Relaxed structures from a DFT study of these cases:
- O in place of one Si atom in the top plane of the Si-terminated Mo3Si(110) surface
- O in place of one Si atom 3.2 Å below the Si-terminated Mo3Si(110) surface

They can include metastable forms, forms that only their symmetry keeps from distorting, and reference structures, such as a clean host or a free molecule. Many lattices were held, and may come from another functional. Learned potentials proposed many of the starting structures, and made any amorphous part.

A slab (36 Mo, 1 O and 15 Si atoms), relaxed in rev-vdW-DF2 with the first 16 atoms held:
52
Lattice="8.4742 0 0 -2.8247 7.9895 0 0 0 23.9" pbc="T T F"
Si 0 0 5.5
Si 4.237 0 5.5
Si -1.412 3.995 5.5
Si 2.825 3.995 5.5
Mo 6.356 1.498 6.365
Mo 0.706 2.497 6.365
Mo 0.706 5.493 6.365
Mo 3.531 6.491 6.365
Mo 2.119 0 7.23
Mo 3.531 1.997 7.23
Mo 4.943 3.995 7.23
Mo -2.119 5.992 7.23
Mo 7.768 0.499 8.095
Mo -0.706 3.495 8.095
Mo 2.119 4.494 8.095
Mo 2.119 7.49 8.095
Si 1.408 2.002 8.935
Si 5.649 2 8.938
Si 0.003 5.991 8.927
Si 4.229 5.994 8.926
Mo 3.51 0.512 9.828
Mo 3.552 3.479 9.845
Mo 6.336 4.511 9.822
Mo -2.101 7.485 9.825
Mo 6.345 0.007 10.674
Mo 7.754 2.004 10.694
Mo 0.711 3.996 10.662
Mo 2.116 5.99 10.664
Mo 2.116 1.511 11.549
Mo 4.93 5.51 11.529
Mo -0.709 6.495 11.545
Mo 4.976 2.476 11.567
Si 4.227 0.007 12.398
Si 8.437 0.037 12.405
Si -1.411 4.011 12.388
Si 2.834 3.978 12.417
Mo 0.644 2.566 13.28
Mo 0.78 5.428 13.254
Mo 3.424 6.542 13.255
Mo 6.382 1.459 13.46
Mo 4.923 4.073 14.036
Mo 2.151 0.027 14.096
Mo 3.536 1.986 14.109
Mo 6.335 6.023 14.078
Mo 8.017 0.329 15.011
Mo -0.894 3.489 14.991
Mo 2.029 7.479 15.023
Mo 2.164 4.438 15.081
O 5.657 2.478 15.179
Si 0.04 5.905 15.617
Si 1.348 2.056 15.677
Si 4.156 6.024 15.654

A slab (36 Mo, 1 O and 15 Si atoms), relaxed in rev-vdW-DF2 with the first 16 atoms held:
52
Lattice="8.4742 0 0 -2.8247 7.9895 0 0 0 23.9" pbc="T T F"
Si 0 0 5.5
Si 4.237 0 5.5
Si -1.412 3.995 5.5
Si 2.825 3.995 5.5
Mo 6.356 1.498 6.365
Mo 0.706 2.497 6.365
Mo 0.706 5.493 6.365
Mo 3.531 6.491 6.365
Mo 2.119 0 7.23
Mo 3.531 1.997 7.23
Mo 4.943 3.995 7.23
Mo -2.119 5.992 7.23
Mo 7.768 0.499 8.095
Mo -0.706 3.495 8.095
Mo 2.119 4.494 8.095
Mo 2.119 7.49 8.095
Si 1.41 2 8.932
Si 5.655 1.994 8.933
Si 0.003 5.99 8.935
Si 4.234 5.994 8.933
Mo 3.508 0.517 9.829
Mo 3.555 3.478 9.823
Mo 6.331 4.51 9.828
Mo -2.104 7.48 9.831
Mo 6.364 0.003 10.678
Mo 7.768 1.989 10.678
Mo 0.704 3.994 10.66
Mo 2.118 5.994 10.66
Mo 2.108 1.498 11.549
Mo 4.967 2.48 11.546
Mo 4.94 5.503 11.549
Mo -0.707 6.492 11.549
Si -1.401 3.989 12.398
Si 2.82 3.998 12.37
Si 1.42 7.98 12.398
Si 8.45 0.017 12.454
Mo 0.801 5.426 13.249
Mo 0.619 2.565 13.296
Mo 3.437 6.551 13.296
Mo 6.384 1.477 13.355
Mo 3.493 2.035 14.021
Mo 4.895 4.017 14.021
Mo -2.097 5.949 14.103
Mo -0.659 7.984 14.104
Mo 8.033 0.314 15.081
Mo -0.846 3.393 15.068
Mo 2.192 4.442 15.076
Mo 2.169 7.654 15.067
O 6.368 1.491 15.408
Si 0.12 5.906 15.616
Si 1.435 2.015 15.659
Si 4.229 5.965 15.657

A slab (36 Mo, 1 O and 15 Si atoms), relaxed in rev-vdW-DF2 with the first 16 atoms held:
52
Lattice="8.4742 0 0 -2.8247 7.9895 0 0 0 23.9" pbc="T T F"
Si 0 0 5.5
Si 4.237 0 5.5
Si -1.412 3.995 5.5
Si 2.825 3.995 5.5
Mo 6.356 1.498 6.365
Mo 0.706 2.497 6.365
Mo 0.706 5.493 6.365
Mo 3.531 6.491 6.365
Mo 2.119 0 7.23
Mo 3.531 1.997 7.23
Mo 4.943 3.995 7.23
Mo -2.119 5.992 7.23
Mo 7.768 0.499 8.095
Mo -0.706 3.495 8.095
Mo 2.119 4.494 8.095
Mo 2.119 7.49 8.095
Si 1.412 2.004 8.927
Si 5.656 1.992 8.943
Si -0.014 5.999 8.945
Si 4.233 5.991 8.927
Mo 3.514 0.519 9.823
Mo 3.555 3.48 9.829
Mo 6.329 4.511 9.834
Mo -2.12 7.489 9.854
Mo 7.767 1.995 10.64
Mo 0.708 3.993 10.67
Mo 2.119 5.996 10.659
Mo 3.548 7.979 10.664
Mo 2.124 1.507 11.524
Mo -0.72 6.495 11.537
Mo 4.97 2.485 11.567
Mo 4.942 5.513 11.554
Si 4.242 0.02 12.404
Si -1.401 3.981 12.407
Si 2.823 3.985 12.415
Mo 6.514 1.383 13.221
Mo 0.778 5.457 13.246
Mo 0.648 2.506 13.281
Mo 3.429 6.513 13.251
O -0.055 0.499 13.416
Mo 2.069 0.001 14.066
Mo 3.518 1.973 14.111
Mo 4.941 3.977 14.114
Mo 6.318 5.987 14.075
Mo -0.804 3.589 15.021
Mo 2.164 4.428 15.049
Mo 2.018 7.526 15.027
Mo 7.85 0.438 15.321
Si 5.737 1.911 15.573
Si 0.006 5.978 15.591
Si 1.348 2.055 15.746
Si 4.159 6.045 15.662

A slab (36 Mo, 1 O and 15 Si atoms), relaxed in rev-vdW-DF2 with the first 16 atoms held:
52
Lattice="8.4742 0 0 -2.8247 7.9895 0 0 0 23.9" pbc="T T F"
Si 0 0 5.5
Si 4.237 0 5.5
Si -1.412 3.995 5.5
Si 2.825 3.995 5.5
Mo 6.356 1.498 6.365
Mo 0.706 2.497 6.365
Mo 0.706 5.493 6.365
Mo 3.531 6.491 6.365
Mo 2.119 0 7.23
Mo 3.531 1.997 7.23
Mo 4.943 3.995 7.23
Mo -2.119 5.992 7.23
Mo 7.768 0.499 8.095
Mo -0.706 3.495 8.095
Mo 2.119 4.494 8.095
Mo 2.119 7.49 8.095
Si 1.421 2.008 8.928
Si 5.65 1.991 8.945
Si 0.002 5.995 8.948
Si 4.229 5.992 8.929
Mo 3.515 0.517 9.843
Mo 6.335 4.516 9.84
Mo -2.068 7.487 9.804
Mo 3.566 3.48 9.856
Mo 6.358 0.015 10.638
Mo -0.702 2.036 10.635
Mo 0.714 3.997 10.672
Mo 2.105 5.993 10.664
Mo 4.963 5.553 11.542
Mo 2.087 1.499 11.554
Mo 4.97 2.48 11.589
Mo -0.72 6.508 11.563
O 4.713 7.631 12.269
Si 4.193 0.001 12.423
Si 2.846 4 12.418
Si 7.044 3.985 12.416
Mo 6.575 1.31 13.256
Mo 0.639 2.524 13.258
Mo 0.759 5.412 13.27
Mo 3.352 6.535 13.339
Mo 3.518 1.96 14.11
Mo 4.948 3.986 14.109
Mo -0.771 7.984 14.105
Mo 6.339 5.992 14.153
Mo -0.808 3.524 15.037
Mo 2.165 4.42 15.092
Mo 1.995 7.509 15.143
Mo 7.85 0.441 15.264
Si 5.724 1.904 15.592
Si 0.023 5.941 15.632
Si 1.335 2.033 15.664
Si 4.142 6.016 15.687
